Relaxed structures from a DFT study of CF4 adsorbed on Si0.5Ge0.5(100)-(2×1), with one H on each dimer atom

They can include metastable forms and reference structures, such as a clean host or a free molecule. Learned potentials proposed many of the starting structures, and made any amorphous part.

A slab (CF4Ge28H24Si28), relaxed in r2SCAN+rVV10 with the first 32 atoms held:
85
Lattice="11.0667 0 0 0 11.0667 0 0 0 28" pbc="T T F"
H 3.598 0.842 5.015
H 9.121 0.841 5.006
H 4.704 1.916 5.021
H 10.257 1.954 5.036
H 0.807 3.582 5.037
H 6.372 3.599 5.017
H 1.93 4.685 5.029
H 7.483 4.721 5.046
H 9.133 6.326 5.044
H 3.584 6.371 5
H 4.724 7.489 5.036
H 10.237 7.505 5.044
H 0.831 9.102 5.049
H 6.342 9.119 5.042
H 1.928 10.234 5.017
H 7.467 10.225 5.018
Ge 2.767 0 5.959
Ge 8.3 0 5.959
Si 0 2.767 5.959
Ge 5.533 2.767 5.959
Ge 2.767 5.533 5.959
Si 8.3 5.533 5.959
Si 0 8.3 5.959
Si 5.533 8.3 5.959
Si 1.383 1.383 7.343
Ge 6.917 1.383 7.343
Si 4.15 4.15 7.343
Ge 9.683 4.15 7.343
Si 1.383 6.917 7.343
Si 6.917 6.917 7.343
Ge 4.15 9.683 7.343
Ge 9.683 9.683 7.343
Si 2.724 2.807 8.675
Si 0.051 5.513 8.703
Ge 5.533 5.534 8.721
Ge 2.753 8.278 8.741
Si 8.258 8.303 8.688
Si 5.549 11.047 8.714
Ge 11.064 0.046 8.76
Ge 8.332 2.741 8.786
Ge 4.118 1.384 9.985
Ge 9.666 6.9 9.985
Si 1.368 4.129 10.136
Si 6.933 4.163 10.059
Si 1.395 9.701 10.054
Si 9.716 1.399 10.229
Ge 4.161 6.918 10.222
Ge 6.905 9.667 10.169
Ge 5.535 2.776 11.364
Si 8.28 5.543 11.354
Ge 11.053 8.325 11.361
Si 2.768 11.056 11.353
Si 0.037 2.766 11.58
Ge 2.728 5.492 11.62
Si 5.535 8.305 11.639
Ge 8.34 11.06 11.634
Si 1.459 1.286 12.819
Si 6.989 6.838 12.839
Si 4.08 9.774 12.835
Ge 6.829 1.438 12.931
Ge 9.631 4.239 12.851
Ge 1.283 6.989 12.929
Si 9.78 9.61 12.909
Ge 4.228 4.075 12.95
Si 4.997 0.453 14.107
Ge 3.261 2.172 14.142
Si 6.069 5.077 14.111
Si 10.516 6.057 14.131
Ge 8.793 7.787 14.115
Ge 2.263 8.879 14.123
Si 0.508 10.593 14.07
Ge 7.778 3.323 14.158
H 5.347 0.04 15.498
H 5.737 5.496 15.504
H 10.838 5.665 15.533
H 8.367 8.156 15.545
H 0.164 11.007 15.463
H 2.832 2.493 15.581
H 8.186 2.983 15.601
H 2.663 8.547 15.569
F 2.71 5.477 15.739
C 2.65 5.26 17.048
F 1.612 4.485 17.319
F 3.762 4.666 17.447
F 2.514 6.417 17.676
